Relaxed point defects in Zn2GeSiP4 (I-4)

Each is one defect in a periodic cell, named by the atoms that it adds and removes. Nearby atoms may have rearranged, and its site needn't be the most stable one. Unless it was free, the lattice is the bulk crystal's, which may come from another functional.

Mn in place of one Si atom (Ge6MnP24Si5Zn12, charge +3, atomic moments summing to 2.3 μB), relaxed in r2SCAN:
48
Lattice="2.7064 -8.1193 -5.2975 2.7064 8.1193 -5.2975 8.1193 -2.7064 5.2975" pbc="T T T"
Zn 5.375 -2.724 -7.944
Zn 5.407 2.713 -7.924
P 4.023 -4.117 -6.653
P 6.795 -1.316 -6.694
P 4.036 1.304 -6.651
Ge 5.399 -5.433 -5.28
Zn 2.702 -2.728 -5.289
Zn 8.105 -2.719 -5.295
Zn 13.519 -2.7 -5.293
Ge 5.432 -0.018 -5.296
Ge 10.824 -0.007 -5.286
P 6.704 -4.017 -3.968
P 12.123 -4.013 -3.96
P 4.137 -1.415 -3.966
P 9.529 -1.409 -3.97
P 6.725 1.375 -3.966
P 4.125 4.039 -3.978
P 4.087 -6.809 -3.944
Zn 8.13 -5.412 -2.651
Zn 2.746 -0.011 -2.674
Zn 8.136 -0.011 -2.65
Mn 5.395 2.697 -2.674
Si 5.421 -8.112 -2.64
Si 5.426 -2.719 -2.613
Si 10.83 -2.714 -2.622
Si 10.83 2.713 -2.609
P 9.491 -9.434 -1.372
P 6.746 -6.797 -1.37
P 4.079 -4.006 -1.358
P 9.486 -4.003 -1.358
P 1.346 -1.367 -1.365
P 6.761 -1.405 -1.356
P 9.5 1.402 -1.365
P 6.73 3.979 -1.372
P 4.105 1.403 -1.332
Zn 5.432 -5.401 -0.004
Ge 2.708 -2.684 -0.008
Ge 8.115 -2.707 0.041
Zn 5.442 -0.019 0.012
Zn 10.792 -0.008 0.001
Ge 8.12 2.696 0.015
P 9.404 -6.717 1.345
P 4.005 -1.303 1.334
P 6.825 1.309 1.344
P 6.823 -4.113 1.364
P 9.432 -1.316 1.363
Zn 5.393 -2.692 2.629
Si 8.118 -0.01 2.664

Mn in place of one Si atom (Ge6MnP24Si5Zn12, charge +1, atomic moments summing to 2.2 μB), relaxed in r2SCAN:
48
Lattice="2.7064 -8.1193 -5.2975 2.7064 8.1193 -5.2975 8.1193 -2.7064 5.2975" pbc="T T T"
Zn 5.381 -2.717 -7.942
Zn 5.398 2.715 -7.931
P 6.81 -1.331 -6.683
P 4.023 -4.123 -6.646
P 4.021 1.292 -6.643
Zn 2.709 -8.115 -5.292
Ge 5.396 -5.422 -5.284
Zn 2.71 -2.707 -5.284
Zn 8.1 -2.706 -5.285
Ge 5.432 -0.018 -5.321
P 12.121 -4.021 -3.954
P 4.149 -1.398 -3.952
P 9.541 -1.41 -3.957
P 6.726 1.365 -3.966
P 4.116 4.042 -3.973
P 4.098 -6.798 -3.928
P 6.702 -4.034 -3.945
Zn 2.745 -0.012 -2.675
Zn 8.146 -0.018 -2.65
Mn 5.399 2.693 -2.688
Si 5.406 -8.114 -2.65
Zn 8.119 -5.409 -2.649
Si 5.425 -2.715 -2.641
Si 10.827 -2.719 -2.633
P 6.734 -6.821 -1.354
P 4.092 -4.005 -1.352
P 1.324 -1.376 -1.368
P 6.743 -1.404 -1.355
P 9.5 1.422 -1.366
P 6.713 3.974 -1.367
P 9.502 -9.426 -1.349
P 9.509 -4.015 -1.347
P 4.115 1.424 -1.337
Ge 8.117 -8.12 -0.004
Zn 5.437 -5.396 -0.008
Ge 2.699 -2.688 -0.025
Ge 8.122 -2.714 0.004
Zn 5.442 -0.023 0.016
Zn 10.794 -0.015 -0.005
Ge 8.12 2.699 0.009
P 3.991 -1.307 1.343
P 9.411 -6.731 1.353
P 6.821 -4.092 1.37
P 9.417 -1.321 1.365
P 6.826 1.315 1.363
Si 8.131 -5.409 2.648
Zn 5.4 -2.688 2.637
Si 8.119 -0.012 2.656

Mn in place of one Si atom (Ge6MnP24Si5Zn12, charge -1, atomic moments summing to 3.6 μB), loosely relaxed in r2SCAN:
48
Lattice="2.7064 -8.1193 -5.2975 2.7064 8.1193 -5.2975 8.1193 -2.7064 5.2975" pbc="T T T"
Zn 5.416 -0.007 -10.578
Zn 5.465 -2.769 -7.952
Si 8.119 -0.024 -7.941
Zn 5.389 2.704 -7.921
P 6.824 -1.338 -6.655
P 4.046 -4.132 -6.634
P 4.01 1.275 -6.643
Ge 5.403 -5.47 -5.266
Zn 2.718 -2.703 -5.297
Zn 8.158 -2.716 -5.277
Ge 5.44 -0.022 -5.324
P 4.119 -1.376 -3.95
P 6.706 1.395 -4.038
P 4.126 4.004 -4.044
P 4.089 -6.815 -3.895
P 6.701 -4.027 -3.949
P 12.161 -4.037 -3.899
P 9.536 -1.375 -3.922
Zn 8.13 -5.414 -2.676
Si 5.411 -2.702 -2.668
Zn 8.077 0.039 -2.667
Si 10.833 -2.715 -2.644
Zn 2.702 0.006 -2.63
Mn 5.413 2.704 -2.627
Zn 8.138 5.411 -2.611
P 6.759 -6.837 -1.379
P 4.09 -3.985 -1.378
P 9.503 -4.003 -1.358
P 1.291 -1.4 -1.384
P 6.72 -1.402 -1.363
P 9.474 1.43 -1.374
P 9.532 -9.405 -1.347
P 4.036 1.367 -1.302
P 6.801 4.037 -1.303
Zn 5.42 -5.425 -0.052
Ge 8.127 -8.121 0.001
Ge 2.682 -2.693 -0.03
Ge 8.115 -2.693 -0.006
Zn 5.377 -0.018 0.021
Zn 10.797 0.017 -0.034
Ge 8.136 2.745 0.026
P 6.808 -4.091 1.33
P 9.42 -1.308 1.35
P 6.838 1.31 1.342
P 9.416 -6.723 1.356
P 3.994 -1.347 1.373
Si 8.097 -5.41 2.631
Si 8.132 0.01 2.65

Mn in place of one Si atom (Ge6MnP24Si5Zn12, charge -3, atomic moments summing to 3.9 μB), relaxed in r2SCAN:
48
Lattice="2.7064 -8.1193 -5.2975 2.7064 8.1193 -5.2975 8.1193 -2.7064 5.2975" pbc="T T T"
Zn 5.418 0.002 -10.583
Zn 5.464 -2.731 -7.978
Si 8.119 -0.032 -7.945
Zn 5.374 2.704 -7.907
P 6.85 -1.362 -6.669
P 4.054 -4.105 -6.648
P 4.02 1.27 -6.612
Ge 5.39 -5.501 -5.298
Zn 2.727 -2.701 -5.293
Zn 8.177 -2.719 -5.267
Ge 5.49 -0.035 -5.319
Zn 8.106 2.666 -5.334
Ge 5.326 5.419 -5.312
P 6.684 -4.026 -3.965
P 6.752 1.333 -4.019
P 4.064 4.042 -4.012
P 4.075 -6.818 -3.866
P 12.164 -4.017 -3.891
P 4.134 -1.384 -3.935
P 9.558 -1.381 -3.888
Zn 8.133 -5.406 -2.696
Zn 8.087 0 -2.692
Mn 5.426 2.708 -2.65
Si 10.795 2.708 -2.651
Si 5.403 -2.724 -2.65
Si 10.849 -2.711 -2.635
Zn 2.713 0.029 -2.645
Zn 8.13 5.397 -2.599
P 9.55 -9.404 -1.368
P 6.755 -6.82 -1.404
P 4.074 -3.986 -1.354
P 9.514 -4.005 -1.36
P 1.288 -1.367 -1.417
P 6.702 -1.395 -1.356
P 9.461 1.416 -1.397
P 4.049 1.356 -1.304
P 6.803 4.05 -1.282
Ge 8.119 -8.13 -0.02
Ge 8.094 -2.708 -0.014
Zn 5.36 0 0.034
Zn 10.802 0.051 -0.04
Ge 8.152 2.764 0.005
P 6.801 -4.113 1.349
P 9.409 -1.291 1.325
P 9.406 -6.715 1.351
P 3.99 -1.357 1.373
P 6.862 1.317 1.35
Si 8.145 0.024 2.653

Mn in place of one Si atom (Ge6MnP24Si5Zn12, charge -2, atomic moments summing to 4.3 μB), relaxed in r2SCAN:
48
Lattice="2.7064 -8.1193 -5.2975 2.7064 8.1193 -5.2975 8.1193 -2.7064 5.2975" pbc="T T T"
Zn 5.439 -2.734 -7.977
Si 8.11 -0.041 -7.955
Zn 5.376 2.697 -7.919
P 6.819 -1.352 -6.668
P 4.034 -4.128 -6.647
P 4.013 1.265 -6.626
Ge 5.383 -5.484 -5.287
Zn 2.709 -2.708 -5.305
Zn 8.159 -2.724 -5.282
Ge 5.469 -0.029 -5.315
Ge 10.823 -0.009 -5.307
Zn 8.1 2.654 -5.337
Ge 5.337 5.422 -5.316
P 6.679 -4.034 -3.955
P 4.115 -1.384 -3.956
P 6.745 1.321 -4.014
P 4.056 4.06 -4.033
P 4.072 -6.823 -3.899
P 12.14 -4.03 -3.903
P 9.546 -1.391 -3.923
Zn 8.12 -5.423 -2.69
Si 5.388 -2.721 -2.662
Zn 8.091 -0.01 -2.694
Mn 5.396 2.699 -2.655
Si 10.785 2.703 -2.673
Si 10.837 -2.713 -2.649
Zn 2.694 0.015 -2.648
Zn 8.119 5.394 -2.608
P 9.526 -9.404 -1.36
P 6.748 -6.849 -1.396
P 4.065 -3.992 -1.356
P 9.493 -4.006 -1.369
P 1.28 -1.396 -1.411
P 6.712 -1.42 -1.367
P 9.458 1.416 -1.396
P 4.02 1.351 -1.293
P 6.788 4.033 -1.292
Ge 8.102 -2.703 -0.009
Zn 5.365 -0.02 0.014
Zn 10.798 0.041 -0.043
Ge 8.135 2.75 0.002
Zn 10.816 5.397 0.004
P 9.404 -6.727 1.349
P 6.792 -4.106 1.318
P 9.409 -1.301 1.33
P 6.838 1.311 1.329
P 3.986 -1.36 1.362
Si 8.125 0.013 2.637

Mn in place of one Si atom (Ge6MnP24Si5Zn12, atomic moments summing to 2.9 μB), relaxed in r2SCAN:
48
Lattice="2.7064 -8.1193 -5.2975 2.7064 8.1193 -5.2975 8.1193 -2.7064 5.2975" pbc="T T T"
Zn 5.447 -2.73 -7.947
Zn 5.392 2.714 -7.924
P 4.038 -4.107 -6.66
P 6.834 -1.325 -6.663
P 4.023 1.289 -6.63
Zn 2.711 -8.108 -5.283
Ge 5.393 -5.451 -5.316
Zn 8.148 -2.699 -5.28
Ge 5.432 -0.027 -5.309
Zn 8.116 2.704 -5.291
Ge 5.392 5.409 -5.298
P 6.701 -4.041 -3.978
P 4.121 -1.407 -3.958
P 6.7 1.359 -3.964
P 4.118 3.993 -3.974
P 4.099 -6.792 -3.916
P 12.155 -4.022 -3.916
P 9.551 -1.39 -3.923
Zn 8.121 -5.413 -2.683
Si 5.411 -2.73 -2.667
Zn 2.671 -0.055 -2.664
Si 5.414 -8.109 -2.644
Si 10.843 -2.717 -2.626
Zn 8.108 -0.007 -2.643
Mn 5.435 2.703 -2.582
Si 10.813 2.689 -2.639
P 9.54 -9.388 -1.355
P 6.742 -6.808 -1.356
P 4.09 -4.004 -1.351
P 9.503 -4.017 -1.361
P 1.288 -1.413 -1.355
P 6.714 -1.42 -1.364
P 4.016 1.348 -1.388
P 9.48 1.406 -1.356
P 6.815 4.073 -1.355
Ge 8.118 -8.121 -0.007
Zn 10.821 -5.426 -0.003
Ge 8.106 -2.72 -0.013
Zn 5.41 0.005 -0.017
Zn 10.802 -0.008 0
Ge 8.147 2.758 -0.003
P 3.992 -1.304 1.344
P 9.399 -1.329 1.348
P 6.842 1.334 1.32
P 9.403 -6.731 1.355
P 6.817 -4.096 1.368
Zn 5.453 -2.642 2.649
Si 8.131 0.02 2.636
